Relaxed surfaces of Ta3Ge (I-4)

Miller indices refer to the conventional cell with roughly a = 10.4 Å, c = 5.2 Å. A slab's termination, or an adsorbate's site, needn't be the most stable one. Unless it was free, the lattice is the bulk crystal's, which may come from another functional.

A (110) slab with N added as an adsorbate (Ge4NTa12), relaxed in RPBE with the first 8 atoms held:
17
Lattice="5.2162 0 0 2.6081 7.3956 0 0 0 20.8828" pbc="T T F"
Ge 3.796 5.619 6.376
Ta 5.344 3.477 6.605
Ta 6.45 6.1 6.682
Ge 3.867 1.342 6.944
Ta 1.285 0.834 6.982
Ta 2.571 3.621 7.787
Ta 2.668 6.626 8.963
Ta 5.314 5.104 9.084
Ta 5.284 2.298 9.279
Ta 2.652 0.779 9.411
Ta 2.562 3.862 10.647
Ge 4.004 6.15 11.272
Ta 6.577 6.632 11.53
Ta 1.153 1.314 11.677
Ta 5.313 3.96 11.904
Ge 3.732 1.826 12.049
N 6.914 4.916 12.428
